Relaxed point defects in La3Bi5O12 (I-43m)

Each is one defect in a periodic cell, named by the atoms that it adds and removes. Nearby atoms may have rearranged, and its site needn't be the most stable one. Unless it was free, the lattice is the bulk crystal's, which may come from another functional.

La in place of one O atom (Bi20La13O47, charge +2, atomic moments summing to 0.7 μB), loosely relaxed in r2SCAN:
80
Lattice="0 0 -11.3563 0 11.3563 0 11.3563 0 0" pbc="T T T"
Bi 3.176 -0.001 -11.33
La 5.707 2.87 -11.292
Bi 0.001 3.171 -11.33
La 2.875 5.702 -11.291
La 8.554 5.679 -11.262
La 5.684 8.55 -11.262
Bi 8.109 0.064 -11.245
Bi 0.069 8.105 -11.245
Bi 11.298 11.294 -10.675
O 10.162 4.325 -10.06
O 4.329 10.158 -10.061
O 6.89 1.292 -10.01
O 1.296 6.885 -10.009
O 3.867 1.564 -9.798
O 1.566 3.864 -9.798
O 7.072 7.067 -9.823
O 9.858 7.289 -9.834
O 7.293 9.853 -9.834
O 4.401 4.396 -9.745
O 7.143 4.296 -9.56
O 4.299 7.138 -9.56
O 10.13 10.127 -9.106
Bi 5.786 5.782 -8.692
Bi 8.577 8.573 -8.682
Bi 3.101 3.099 -8.598
La 5.642 0.006 -8.444
Bi 8.483 2.886 -8.405
La 0.011 5.638 -8.443
Bi 2.89 8.479 -8.406
La 11.317 11.312 -7.439
O 6.984 2.019 -7.073
O 9.391 4.38 -7.097
O 2.024 6.98 -7.073
O 4.387 9.387 -7.098
O 9.852 1.557 -6.881
O 1.561 9.846 -6.881
O 4.332 1.218 -6.804
O 1.224 4.329 -6.803
O 10.212 7.017 -6.828
O 7.022 10.208 -6.829
Bi 5.384 2.577 -5.577
Bi 2.582 5.382 -5.577
Bi 8.83 5.999 -5.606
Bi 6.005 8.825 -5.606
La 8.275 0.349 -5.524
La 11.057 3.08 -5.497
La 0.352 8.271 -5.524
La 3.084 11.051 -5.499
O 10.362 10.358 -5.277
O 1.009 1.004 -5.199
O 6.69 1.525 -4.302
O 9.872 4.692 -4.317
O 1.529 6.686 -4.303
O 4.695 9.863 -4.317
O 3.963 1.676 -4.05
O 9.719 7.427 -4.084
O 7.431 9.717 -4.084
O 1.682 3.96 -4.05
O 9.729 1.627 -3.828
O 1.632 9.723 -3.829
Bi 11.341 11.336 -3.647
Bi 8.367 3.013 -2.773
Bi 3.017 8.361 -2.772
La 5.699 0.01 -2.71
La 0.017 5.696 -2.71
Bi 2.745 2.741 -2.617
Bi 8.656 8.652 -2.636
Bi 5.714 5.712 -2.523
O 7.259 7.259 -1.879
O 4.139 4.135 -1.849
O 7.435 1.612 -1.421
O 9.818 3.901 -1.443
O 1.616 7.428 -1.42
O 3.901 9.813 -1.444
O 6.854 4.552 -1.228
O 4.555 6.85 -1.226
O 10.146 6.986 -1.177
O 6.988 10.142 -1.176
O 4.437 1.242 -1.133
O 1.248 4.429 -1.134

La in place of one O atom (Bi20La13O47, charge +4, atomic moments summing to 0.7 μB), loosely relaxed in r2SCAN:
80
Lattice="0 0 -11.3563 0 11.3563 0 11.3563 0 0" pbc="T T T"
La 5.742 8.468 -11.354
La 5.717 2.72 -11.341
Bi 0.062 8.003 -11.224
O 7.083 1.13 -10.173
O 9.861 4.204 -10.234
O 4.505 10.145 -10.176
O 1.177 6.595 -10.089
O 6.818 6.79 -10.058
O 4.054 1.464 -9.943
O 7.729 9.764 -9.856
O 9.82 7.229 -9.799
O 4.259 4.553 -9.714
O 7.101 3.962 -9.554
O 0.9 3.149 -9.525
O 3.987 7.503 -9.313
Bi 5.918 5.485 -8.72
Bi 2.848 9.281 -8.73
Bi 8.544 2.637 -8.57
La 11.039 5.325 -8.59
La 5.776 0.069 -8.483
Bi 11.087 0.058 -8.485
Bi 8.601 8.404 -8.47
La 2.753 2.557 -8.448
Bi 2.817 6.172 -8.071
O 1.638 0.335 -7.644
O 10.262 9.637 -7.621
O 1.87 7.918 -7.255
O 7.136 1.78 -7.175
O 9.394 4.073 -7.185
O 4.171 9.856 -7.233
O 10.123 1.165 -7.023
O 4.354 1.459 -6.901
O 6.967 10.041 -6.922
O 10.142 6.718 -6.848
O 1.509 4.232 -6.691
Bi 5.736 8.816 -5.73
Bi 5.665 2.517 -5.624
Bi 8.788 5.677 -5.637
La 0.045 8.304 -5.614
La 8.501 11.31 -5.609
La 11.152 2.761 -5.515
La 2.926 11.325 -5.527
Bi 2.62 5.077 -5.06
O 1.094 1.046 -4.491
O 6.785 1.164 -4.501
O 1.343 6.607 -4.484
O 4.515 9.96 -4.467
O 10.193 10.067 -4.499
O 9.944 4.418 -4.44
O 4.022 1.788 -4.161
O 7.243 9.431 -4.203
O 9.617 7.155 -4.149
O 1.546 9.702 -3.877
O 9.743 1.46 -3.838
O 1.481 3.814 -3.844
Bi 11.336 11.219 -3.192
Bi 8.344 2.858 -2.925
Bi 2.929 8.373 -2.875
Bi 8.623 8.52 -2.789
La 5.74 11.225 -2.822
La 11.25 5.562 -2.741
Bi 2.757 2.506 -2.578
Bi 5.682 5.652 -2.566
O 3.979 4.112 -1.912
O 7.235 7.132 -1.904
O 9.693 3.888 -1.61
O 7.459 1.482 -1.523
O 1.584 7.368 -1.467
O 3.897 9.754 -1.524
O 4.423 1.169 -1.302
O 6.749 4.423 -1.281
O 4.529 6.812 -1.264
O 10.142 6.978 -1.187
O 7.026 10.064 -1.198
O 1.089 4.244 -0.987
La 2.835 5.582 -0.184
La 8.459 5.653 -0.107
Bi 3.238 11.326 -0.057
Bi 8.293 11.297 -0.061
Bi 11.104 2.946 -0.047

La in place of one O atom (Bi20La13O47, charge -2, atomic moments summing to 0.7 μB), loosely relaxed in r2SCAN:
80
Lattice="0 0 -11.3563 0 11.3563 0 11.3563 0 0" pbc="T T T"
Bi 3.301 0.077 -11.258
La 5.756 2.858 -11.319
Bi 0.081 3.295 -11.257
La 2.862 5.753 -11.32
Bi 11.354 8.193 -11.309
Bi 8.194 11.349 -11.309
La 8.518 5.699 -11.246
La 5.703 8.514 -11.246
Bi 0.08 0.077 -11.135
O 4.635 4.632 -10.319
O 7.049 1.266 -10.046
O 10.143 4.48 -10.003
O 1.269 7.047 -10.047
O 4.482 10.137 -10.001
O 6.929 6.925 -9.93
O 4.096 1.677 -9.802
O 1.681 4.092 -9.803
O 9.825 7.52 -9.705
O 7.52 9.82 -9.704
O 7.207 4.184 -9.522
O 4.186 7.202 -9.522
Bi 5.645 5.641 -8.823
La 5.757 0.043 -8.459
Bi 8.554 2.817 -8.494
La 0.048 5.754 -8.458
Bi 2.822 8.551 -8.494
Bi 2.782 2.779 -8.415
Bi 8.452 8.449 -8.351
La 0.042 0.038 -7.838
O 9.829 9.824 -7.349
O 7.083 1.917 -7.174
O 1.923 7.078 -7.174
O 9.388 4.265 -7.076
O 4.269 9.386 -7.076
O 9.93 1.432 -6.908
O 1.436 9.927 -6.907
O 4.409 1.175 -6.829
O 1.18 4.405 -6.828
O 10.146 6.906 -6.759
O 6.912 10.142 -6.76
La 8.505 0.071 -5.557
Bi 5.534 2.498 -5.649
La 11.096 3.01 -5.576
Bi 2.502 5.53 -5.648
Bi 8.777 5.841 -5.603
La 0.076 8.501 -5.557
Bi 5.845 8.772 -5.604
La 3.014 11.092 -5.575
O 0.928 0.924 -5.323
O 6.789 1.295 -4.457
O 1.299 6.784 -4.456
O 9.893 4.609 -4.327
O 4.615 9.888 -4.327
O 10.198 10.194 -4.28
O 4.009 1.702 -4.139
O 1.704 4.006 -4.138
O 9.569 7.329 -4.08
O 7.335 9.563 -4.083
O 9.821 1.66 -3.837
O 1.665 9.817 -3.837
Bi 0.182 0.177 -3.401
La 5.703 0.009 -2.759
Bi 8.428 2.988 -2.808
La 0.012 5.698 -2.76
Bi 2.994 8.423 -2.809
Bi 2.801 2.798 -2.683
Bi 8.657 8.654 -2.655
Bi 5.772 5.766 -2.531
O 4.201 4.201 -2.018
O 7.266 7.258 -1.771
O 7.503 1.55 -1.498
O 9.828 3.872 -1.453
O 1.555 7.501 -1.498
O 3.879 9.823 -1.456
O 4.446 1.335 -1.269
O 1.337 4.44 -1.267
O 6.918 4.534 -1.294
O 4.54 6.914 -1.295
O 10.126 6.888 -1.159
O 6.892 10.118 -1.162

Bi in place of one O atom (Bi21La12O47, charge +1), loosely relaxed in r2SCAN:
80
Lattice="0 0 -11.3563 0 11.3563 0 11.3563 0 0" pbc="T T T"
Bi 8.246 11.348 -11.351
Bi 3.207 0.055 -11.327
Bi 0.002 8.22 -11.31
O 10.234 4.46 -10.281
O 7.049 1.204 -10.155
O 4.517 4.495 -10.121
O 1.172 6.942 -10.14
O 6.868 6.905 -10.086
O 4.422 10.193 -10.132
O 1.714 3.792 -9.924
O 4.123 1.607 -9.844
O 9.803 7.523 -9.736
O 7.563 9.821 -9.745
O 7.209 4.185 -9.568
O 4.146 7.203 -9.534
Bi 5.675 5.704 -8.848
Bi 0.483 2.165 -8.653
Bi 8.513 2.799 -8.578
Bi 2.784 8.57 -8.55
La 5.733 -0.001 -8.51
Bi 3.302 3.029 -8.518
La 11.35 5.661 -8.494
Bi 8.299 8.298 -8.437
Bi 11.031 10.661 -8.364
O 7.178 1.789 -7.206
O 1.836 7.208 -7.191
O 4.142 9.484 -7.159
O 9.598 9.563 -7.202
O 10.372 0.91 -7.096
O 9.369 4.13 -7.107
O 1.178 10.129 -7.014
O 4.397 1.282 -6.896
O 1.261 4.534 -6.8
O 10.113 6.802 -6.818
O 6.833 10.1 -6.817
Bi 5.635 2.493 -5.672
Bi 2.533 5.692 -5.651
La 8.526 11.337 -5.657
La 11.265 2.941 -5.56
Bi 8.776 5.73 -5.646
La 11.338 8.483 -5.592
Bi 5.699 8.823 -5.633
La 2.857 11.249 -5.637
O 1.17 1.191 -4.543
O 6.859 1.279 -4.479
O 10.007 4.55 -4.435
O 1.332 6.911 -4.426
O 4.486 10.052 -4.44
O 10.167 10.184 -4.335
O 4.117 1.785 -4.155
O 1.777 4.13 -4.153
O 9.539 7.279 -4.116
O 7.229 9.573 -4.121
O 9.822 1.597 -3.889
O 1.561 9.863 -3.847
Bi 0.039 0.056 -3.189
Bi 8.388 2.931 -2.969
Bi 2.91 8.474 -2.863
La 5.686 0.004 -2.825
Bi 2.778 2.798 -2.789
La 11.333 5.777 -2.84
Bi 8.59 8.634 -2.736
Bi 5.677 5.727 -2.558
O 4.162 4.161 -1.905
O 7.2 7.257 -1.834
O 9.756 3.957 -1.637
O 7.574 1.554 -1.533
O 1.521 7.575 -1.492
O 3.838 9.86 -1.49
O 1.21 4.504 -1.276
O 6.882 4.522 -1.343
O 4.476 6.891 -1.293
O 4.434 1.225 -1.202
O 10.143 7.024 -1.162
O 6.94 10.196 -1.139
Bi 11.274 3.215 -0.255
La 5.759 2.842 -0.057
La 2.826 5.705 -0.018
La 8.507 5.712 -0.03
La 5.649 8.538 -0.007

Bi in place of one O atom (Bi21La12O47, charge +3), loosely relaxed in r2SCAN:
80
Lattice="0 0 -11.3563 0 11.3563 0 11.3563 0 0" pbc="T T T"
Bi 3.28 11.262 -11.242
O 6.584 6.738 -10.274
O 7.091 1.184 -10.214
O 10.168 4.314 -10.206
O 1.135 6.924 -10.183
O 4.593 10.059 -10.049
O 1.636 3.812 -9.9
O 9.831 7.395 -9.885
O 7.668 9.794 -9.86
O 4.026 1.574 -9.797
O 7.276 4.023 -9.655
O 3.877 7.156 -9.514
Bi 5.58 5.267 -9.055
Bi 8.667 2.708 -8.61
Bi 2.284 8.505 -8.585
La 5.791 0.23 -8.538
La 11.303 5.567 -8.516
Bi 5.472 8.215 -8.465
Bi 8.625 8.384 -8.464
Bi 2.872 2.857 -8.42
Bi 11.354 11.335 -8.224
O 1.55 1.466 -7.537
O 9.86 9.789 -7.489
O 7.209 1.843 -7.265
O 9.531 4.122 -7.25
O 1.521 7.121 -7.248
O 3.912 8.97 -7.172
O 10.167 1.157 -6.976
O 1.208 10.103 -7.001
O 1.31 4.386 -6.908
O 9.972 6.864 -6.939
O 4.467 1.241 -6.837
O 6.625 9.965 -6.838
Bi 5.645 2.53 -5.672
La 11.344 2.801 -5.669
Bi 2.49 5.641 -5.697
Bi 8.781 5.626 -5.723
La 8.505 11.34 -5.687
La 11.292 8.466 -5.644
La 2.809 11.318 -5.643
Bi 5.786 8.764 -5.313
O 6.886 1.296 -4.534
O 10.072 4.467 -4.538
O 1.274 6.85 -4.492
O 1.204 1.168 -4.399
O 4.456 10.078 -4.43
O 10.132 10.158 -4.405
O 1.873 4.134 -4.155
O 9.509 7.2 -4.21
O 4.172 1.838 -4.108
O 7.29 9.635 -4.098
O 9.808 1.512 -3.908
O 1.48 9.801 -3.841
Bi 11.325 11.351 -3.162
Bi 8.46 2.901 -2.964
La 5.711 0.077 -2.861
La 11.325 5.632 -2.889
Bi 2.846 8.428 -2.92
Bi 2.761 2.747 -2.765
Bi 8.66 8.532 -2.772
Bi 5.621 5.563 -2.595
O 7.134 7.215 -2.013
O 4.15 4.066 -1.733
O 7.482 1.55 -1.573
O 9.83 3.817 -1.57
O 1.516 7.43 -1.525
O 3.834 9.737 -1.468
O 4.421 6.801 -1.403
O 6.878 4.475 -1.333
O 10.101 6.936 -1.26
O 7.016 10.171 -1.267
O 4.423 1.105 -1.162
O 1.18 4.398 -1.235
La 5.703 8.49 -0.358
La 5.803 2.723 -0.144
Bi 0.015 3.111 -0.064
La 2.748 5.705 -0.097
Bi 11.315 8.157 -0.065
La 8.51 5.608 -0.035
Bi 8.284 11.282 -0.034

Bi in place of one O atom (Bi21La12O47, charge +5), loosely relaxed in r2SCAN:
80
Lattice="0 0 -11.3563 0 11.3563 0 11.3563 0 0" pbc="T T T"
Bi 11.321 8.302 -11.26
Bi 8.37 11.334 -11.295
Bi 2.914 2.915 -11.012
O 4.284 4.509 -10.284
O 10.099 4.513 -10.155
O 7.112 1.154 -10.099
O 1.253 7.056 -10.13
O 4.456 10.049 -10.125
O 6.512 6.827 -10.031
O 7.602 9.776 -9.893
O 9.8 7.525 -9.803
O 7.177 4.07 -9.553
O 3.693 1.583 -9.54
O 1.475 3.491 -9.547
Bi 5.7 5.348 -8.864
La 5.692 0.022 -8.485
Bi 8.677 2.732 -8.453
La 11.35 5.72 -8.501
Bi 8.492 8.518 -8.394
Bi 2.585 8.84 -8.296
Bi 11.34 0.09 -8.195
Bi 2.833 2.881 -7.887
O 9.885 9.906 -7.521
O 1.489 1.49 -7.161
O 7.205 1.854 -7.186
O 9.512 4.206 -7.162
O 1.822 7.249 -7.152
O 4.137 9.58 -7.102
O 1.285 10.122 -7.094
O 10.108 1.293 -7.003
O 10.092 6.928 -6.88
O 6.889 10.104 -6.887
O 4.488 1.317 -6.816
O 1.293 4.517 -6.832
La 8.51 0.038 -5.655
Bi 5.72 2.577 -5.655
Bi 8.813 5.774 -5.68
La 11.283 2.897 -5.576
Bi 2.515 5.739 -5.607
La 11.312 8.553 -5.626
Bi 5.75 8.879 -5.612
La 2.859 0.028 -5.532
O 6.918 1.378 -4.431
O 9.994 4.562 -4.439
O 1.301 6.962 -4.422
O 4.541 10.113 -4.417
O 10.208 10.267 -4.418
O 1.236 1.308 -4.257
O 9.582 7.296 -4.159
O 4.167 1.867 -4.133
O 1.734 4.218 -4.131
O 7.263 9.638 -4.14
O 1.564 9.93 -3.869
O 9.86 1.625 -3.837
Bi 11.349 0.068 -3.104
Bi 8.445 2.99 -3.003
Bi 2.921 8.522 -3.034
Bi 2.73 2.822 -2.898
La 5.739 0.063 -2.832
La 11.277 5.778 -2.845
Bi 8.656 8.688 -2.783
Bi 5.693 5.749 -2.547
O 4.056 4.299 -1.892
O 7.282 7.309 -1.821
O 9.734 4.079 -1.591
O 4.012 9.833 -1.618
O 7.708 1.641 -1.47
O 1.554 7.724 -1.544
O 6.907 4.594 -1.299
O 4.557 7.037 -1.329
O 10.193 7.079 -1.168
O 7.124 10.281 -1.25
O 1.129 4.476 -0.982
O 4.497 1.183 -0.913
La 2.748 6.079 -0.326
La 6.149 2.782 -0.109
Bi 11.008 3.227 -0.122
La 5.899 8.64 -0.136
Bi 3.222 11.055 -0.094
La 8.509 5.867 -0.014

Bi in place of one O atom (Bi21La12O47, charge -1), loosely relaxed in r2SCAN:
80
Lattice="0 0 -11.3563 0 11.3563 0 11.3563 0 0" pbc="T T T"
La 8.554 5.687 -11.354
La 5.692 8.552 -11.351
Bi 3.306 0.109 -11.349
Bi 0.117 3.305 -11.343
Bi 11.346 8.318 -11.332
Bi 8.321 11.344 -11.332
O 4.561 4.56 -10.254
O 7.134 1.191 -10.129
O 10.198 4.47 -10.12
O 6.903 6.9 -10.065
O 1.193 7.134 -10.127
O 4.473 10.196 -10.122
O 4.292 1.7 -9.92
O 1.701 4.29 -9.921
O 9.825 7.591 -9.689
O 7.595 9.823 -9.688
O 7.25 4.165 -9.545
O 4.167 7.248 -9.542
Bi 1.224 1.221 -9.179
Bi 5.678 5.674 -8.878
Bi 8.568 2.74 -8.556
Bi 3.193 3.188 -8.646
Bi 2.742 8.567 -8.555
La 5.711 0.087 -8.508
La 0.087 5.711 -8.508
Bi 8.28 8.277 -8.402
Bi 10.743 10.743 -8.108
O 7.095 1.882 -7.229
O 1.88 7.098 -7.226
O 9.477 4.066 -7.123
O 4.069 9.477 -7.124
O 10.004 0.968 -6.877
O 4.339 1.3 -6.904
O 1.298 4.343 -6.903
O 9.444 9.442 -6.912
O 0.968 10.005 -6.875
O 10.172 6.724 -6.762
O 6.726 10.175 -6.761
Bi 5.554 2.506 -5.67
La 11.221 2.8 -5.707
Bi 2.508 5.554 -5.67
Bi 8.821 5.636 -5.653
Bi 5.64 8.818 -5.655
La 2.802 11.217 -5.706
La 11.287 8.431 -5.481
La 8.435 11.283 -5.48
O 1.099 1.097 -4.632
O 6.793 1.315 -4.456
O 10.057 4.453 -4.455
O 1.318 6.792 -4.453
O 4.456 10.051 -4.453
O 4.041 1.732 -4.186
O 1.741 4.039 -4.188
O 9.486 7.176 -4.053
O 7.18 9.48 -4.054
O 10.135 10.131 -4.148
O 9.851 1.574 -3.816
O 1.577 9.848 -3.815
Bi 0.071 0.068 -3.143
Bi 8.478 2.968 -2.894
Bi 2.971 8.474 -2.893
Bi 2.807 2.803 -2.774
La 11.341 5.665 -2.817
La 5.67 11.339 -2.818
Bi 8.603 8.598 -2.693
Bi 5.755 5.753 -2.582
O 4.214 4.206 -2.056
O 7.244 7.24 -1.732
O 9.806 4.008 -1.569
O 4.013 9.802 -1.569
O 7.676 1.557 -1.477
O 1.561 7.674 -1.475
O 6.927 4.537 -1.352
O 4.538 1.324 -1.292
O 1.332 4.535 -1.295
O 4.54 6.923 -1.35
O 10.215 6.989 -1.11
O 6.993 10.211 -1.11
La 5.854 2.84 -0.055
La 2.841 5.854 -0.052

Bi in place of one O atom (Bi21La12O47, charge -3), loosely relaxed in r2SCAN:
80
Lattice="0 0 -11.3563 0 11.3563 0 11.3563 0 0" pbc="T T T"
Bi 3.198 0.091 -11.288
Bi 0.135 3.249 -11.348
La 8.544 5.663 -11.345
La 5.678 8.517 -11.328
Bi 8.264 11.285 -11.298
O 4.547 4.489 -10.272
O 10.26 4.484 -10.208
O 1.204 7.05 -10.167
O 7.07 1.147 -10.126
O 6.915 6.895 -10.113
O 4.405 10.188 -10.129
O 4.172 1.618 -9.885
O 1.719 4.206 -9.938
O 9.822 7.529 -9.768
O 7.502 9.785 -9.774
O 7.242 4.156 -9.644
O 4.204 7.182 -9.648
Bi 5.719 5.62 -8.927
Bi 0.021 10.362 -8.859
Bi 3.151 3.076 -8.613
Bi 2.78 8.554 -8.557
La 5.675 0.048 -8.484
Bi 0.614 1.699 -8.514
La 0.044 5.697 -8.511
Bi 8.602 2.722 -8.422
Bi 8.413 8.398 -8.387
O 6.879 1.966 -7.353
O 9.385 4.357 -7.255
O 1.848 7.07 -7.238
O 4.189 9.563 -7.161
O 9.719 9.664 -7.221
O 1.244 9.94 -6.957
O 4.279 1.289 -6.873
O 1.225 4.389 -6.843
O 10.13 6.877 -6.808
O 6.866 10.11 -6.829
O 9.583 1.622 -6.647
Bi 5.53 2.512 -5.678
Bi 2.493 5.59 -5.687
Bi 8.766 5.785 -5.688
Bi 5.681 8.846 -5.671
La 2.782 11.224 -5.677
La 11.343 8.528 -5.603
La 8.554 11.316 -5.612
La 11.152 2.875 -5.548
O 1.1 1.133 -4.523
O 6.787 1.259 -4.54
O 1.294 6.836 -4.476
O 9.934 4.563 -4.445
O 4.472 10.056 -4.449
O 10.174 10.172 -4.224
O 4.045 1.744 -4.133
O 1.753 4.09 -4.137
O 9.506 7.28 -4.109
O 7.185 9.507 -4.072
O 1.568 9.841 -3.826
O 9.865 1.552 -3.663
Bi 0.062 0.036 -3.086
Bi 8.437 2.941 -2.862
Bi 2.95 8.469 -2.895
La 5.672 0.012 -2.821
Bi 2.768 2.799 -2.755
La 11.334 5.714 -2.823
Bi 8.595 8.622 -2.709
Bi 5.739 5.724 -2.603
O 4.19 4.19 -2.018
O 7.238 7.223 -1.812
O 7.546 1.532 -1.506
O 9.807 3.906 -1.541
O 1.538 7.581 -1.545
O 3.829 9.851 -1.506
O 6.902 4.509 -1.366
O 4.531 6.929 -1.397
O 1.278 4.517 -1.288
O 4.451 1.245 -1.228
O 10.163 6.951 -1.178
O 6.94 10.172 -1.149
La 5.834 2.802 -0.022
La 2.859 5.796 -0.048
Bi 11.351 8.264 -0.002

Bi in place of one O atom (Bi21La12O47, charge +2, atomic moments summing to 0.7 μB), loosely relaxed in r2SCAN:
80
Lattice="0 0 -11.3563 0 11.3563 0 11.3563 0 0" pbc="T T T"
Bi 3.204 0.036 -11.338
Bi 0.023 8.24 -11.345
O 10.24 4.475 -10.268
O 7.051 1.208 -10.152
O 1.186 6.969 -10.164
O 4.527 4.489 -10.091
O 6.893 6.928 -10.068
O 4.417 10.192 -10.131
O 1.734 3.82 -9.853
O 4.124 1.613 -9.838
O 9.83 7.579 -9.725
O 7.561 9.835 -9.742
O 7.219 4.196 -9.552
O 4.158 7.199 -9.539
Bi 5.696 5.722 -8.831
Bi 0.614 2.222 -8.731
Bi 8.524 2.793 -8.584
Bi 2.788 8.561 -8.556
La 5.737 0.001 -8.512
Bi 3.393 3.053 -8.514
La 11.344 5.731 -8.508
Bi 8.274 8.29 -8.463
Bi 10.98 10.702 -8.309
O 7.186 1.808 -7.198
O 1.816 7.167 -7.223
O 4.132 9.477 -7.151
O 9.601 9.585 -7.217
O 10.396 0.99 -7.085
O 9.432 4.114 -7.126
O 1.155 10.141 -7.019
O 4.395 1.304 -6.902
O 1.206 4.444 -6.862
O 10.105 6.823 -6.82
O 6.834 10.104 -6.814
Bi 5.633 2.502 -5.662
Bi 2.493 5.622 -5.698
Bi 8.788 5.716 -5.659
La 11.346 8.468 -5.572
Bi 5.7 8.82 -5.635
La 2.865 11.249 -5.628
La 8.502 11.34 -5.622
La 11.243 2.916 -5.512
O 1.169 1.168 -4.525
O 6.86 1.293 -4.465
O 1.337 6.869 -4.458
O 9.995 4.539 -4.419
O 4.483 10.045 -4.436
O 10.168 10.182 -4.349
O 4.115 1.779 -4.157
O 1.751 4.104 -4.163
O 9.535 7.267 -4.12
O 7.228 9.582 -4.12
O 9.816 1.592 -3.854
O 1.555 9.832 -3.853
Bi 0.042 0.027 -3.18
Bi 8.36 2.925 -2.97
Bi 2.921 8.456 -2.879
La 5.68 0.001 -2.822
Bi 2.779 2.787 -2.784
La 11.337 5.777 -2.838
Bi 8.587 8.627 -2.74
Bi 5.675 5.726 -2.558
O 4.154 4.161 -1.902
O 7.196 7.257 -1.829
O 9.733 3.965 -1.63
O 7.555 1.558 -1.526
O 1.52 7.549 -1.52
O 3.822 9.851 -1.492
O 1.191 4.474 -1.254
O 6.877 4.527 -1.333
O 4.473 6.885 -1.287
O 4.419 1.221 -1.202
O 10.149 7.026 -1.159
O 6.936 10.199 -1.138
Bi 11.214 3.214 -0.266
La 5.764 2.833 -0.063
La 2.827 5.697 -0.021
La 8.504 5.722 -0.038
La 5.648 8.54 -0.013
Bi 8.244 11.355 -0.001

Bi in place of one O atom (Bi21La12O47, charge +4, atomic moments summing to 0.8 μB), loosely relaxed in r2SCAN:
80
Lattice="0 0 -11.3563 0 11.3563 0 11.3563 0 0" pbc="T T T"
Bi 8.27 0.137 -11.312
Bi 0.077 8.251 -11.288
Bi 2.541 2.498 -11.127
O 6.913 1.238 -10.157
O 10.073 4.553 -10.157
O 1.304 6.96 -10.15
O 4.483 9.932 -10.109
O 4.433 4.747 -10.05
O 6.724 6.95 -9.963
O 7.625 9.896 -9.872
O 9.876 7.576 -9.811
O 3.541 1.451 -9.523
O 1.416 3.496 -9.547
O 7.209 4.121 -9.539
Bi 5.856 5.499 -8.75
La 5.67 0.004 -8.515
Bi 8.655 2.766 -8.492
La 0.003 5.717 -8.515
Bi 8.527 8.566 -8.437
Bi 2.581 8.85 -8.309
Bi 0.014 0.137 -8.182
Bi 2.855 2.912 -7.971
O 9.921 9.942 -7.508
O 7.217 1.849 -7.209
O 9.486 4.209 -7.174
O 1.808 7.27 -7.161
O 1.509 1.535 -7.142
O 4.135 9.551 -7.109
O 1.313 10.138 -7.088
O 10.123 1.316 -6.98
O 10.103 6.933 -6.881
O 6.892 10.12 -6.89
O 4.497 1.309 -6.846
O 1.29 4.531 -6.846
La 8.517 0.054 -5.667
Bi 5.725 2.575 -5.699
Bi 8.828 5.793 -5.668
La 11.294 2.909 -5.582
Bi 2.527 5.75 -5.648
La 11.322 8.558 -5.638
Bi 5.775 8.889 -5.603
La 2.879 0.036 -5.542
O 6.918 1.381 -4.454
O 10.037 4.591 -4.457
O 1.311 6.963 -4.443
O 4.574 10.146 -4.441
O 10.247 10.3 -4.438
O 1.234 1.301 -4.257
O 4.184 1.855 -4.164
O 1.775 4.237 -4.154
O 9.599 7.326 -4.158
O 7.295 9.649 -4.143
O 9.836 1.651 -3.768
O 1.6 9.904 -3.802
Bi 0.002 0.077 -3.086
Bi 8.361 3.003 -3.005
Bi 2.93 8.427 -3.032
Bi 2.764 2.829 -2.928
La 5.733 0.09 -2.816
La 11.323 5.775 -2.835
Bi 8.685 8.715 -2.779
Bi 5.709 5.773 -2.531
O 4.144 4.242 -1.917
O 7.306 7.336 -1.844
O 4.093 9.726 -1.655
O 9.66 4.123 -1.621
O 7.501 1.731 -1.486
O 1.637 7.574 -1.534
O 7.132 10.305 -1.254
O 6.883 4.628 -1.248
O 4.58 6.955 -1.228
O 10.226 7.086 -1.181
O 1.067 4.367 -1.023
O 4.376 1.077 -0.906
Bi 10.869 3.213 -0.152
La 2.841 5.803 -0.208
La 5.95 8.616 -0.134
Bi 3.199 10.839 -0.119
La 5.838 2.947 -0.043
La 8.516 5.898 -0.01

Bi in place of one O atom (Bi21La12O47, charge -2, atomic moments summing to 0.6 μB), loosely relaxed in r2SCAN:
80
Lattice="0 0 -11.3563 0 11.3563 0 11.3563 0 0" pbc="T T T"
Bi 3.207 0.075 -11.306
La 8.539 5.671 -11.35
La 5.69 8.526 -11.334
Bi 8.256 11.324 -11.327
O 4.523 4.481 -10.206
O 10.262 4.498 -10.221
O 1.204 7.058 -10.166
O 7.052 1.157 -10.141
O 6.922 6.918 -10.071
O 4.421 10.191 -10.133
O 4.144 1.615 -9.896
O 1.703 4.171 -9.939
O 9.813 7.548 -9.785
O 7.526 9.806 -9.777
O 7.237 4.175 -9.67
O 4.217 7.181 -9.608
Bi 5.743 5.611 -8.903
Bi 0.026 10.312 -8.72
Bi 0.546 1.697 -8.567
Bi 3.121 3.051 -8.635
Bi 2.834 8.516 -8.556
La 5.686 0.053 -8.486
La 0.039 5.7 -8.511
Bi 8.584 2.744 -8.421
Bi 8.388 8.389 -8.417
O 6.84 2.013 -7.374
O 9.38 4.389 -7.277
O 1.912 7.055 -7.256
O 9.724 9.725 -7.288
O 4.205 9.504 -7.169
O 4.274 1.265 -6.869
O 1.26 9.93 -6.934
O 1.21 4.403 -6.836
O 10.137 6.914 -6.812
O 6.87 10.115 -6.823
O 9.546 1.643 -6.648
Bi 5.508 2.513 -5.678
Bi 2.507 5.568 -5.683
Bi 8.775 5.801 -5.694
Bi 5.711 8.829 -5.663
La 11.15 2.873 -5.559
La 11.352 8.513 -5.558
La 2.804 11.22 -5.646
La 8.544 11.335 -5.595
O 1.093 1.12 -4.543
O 6.78 1.273 -4.546
O 9.935 4.564 -4.458
O 1.311 6.83 -4.487
O 4.487 10.033 -4.453
O 10.178 10.174 -4.24
O 4.037 1.725 -4.123
O 1.756 4.083 -4.132
O 9.527 7.288 -4.106
O 7.199 9.516 -4.069
O 1.574 9.828 -3.813
O 9.857 1.554 -3.667
Bi 0.059 0.041 -3.093
Bi 8.432 2.951 -2.875
Bi 2.959 8.456 -2.889
La 5.673 0.009 -2.831
La 11.339 5.704 -2.831
Bi 2.764 2.792 -2.746
Bi 8.601 8.624 -2.704
Bi 5.728 5.723 -2.591
O 4.193 4.17 -1.988
O 7.235 7.231 -1.811
O 9.801 3.926 -1.558
O 7.542 1.541 -1.509
O 1.543 7.564 -1.544
O 3.85 9.838 -1.507
O 6.899 4.514 -1.36
O 4.534 6.914 -1.358
O 1.279 4.516 -1.289
O 4.444 1.231 -1.223
O 10.168 6.961 -1.184
O 6.948 10.184 -1.15
La 5.813 2.818 -0.027
Bi 0.103 3.248 -0.027
La 2.852 5.781 -0.04
Bi -0.001 8.252 -0.02
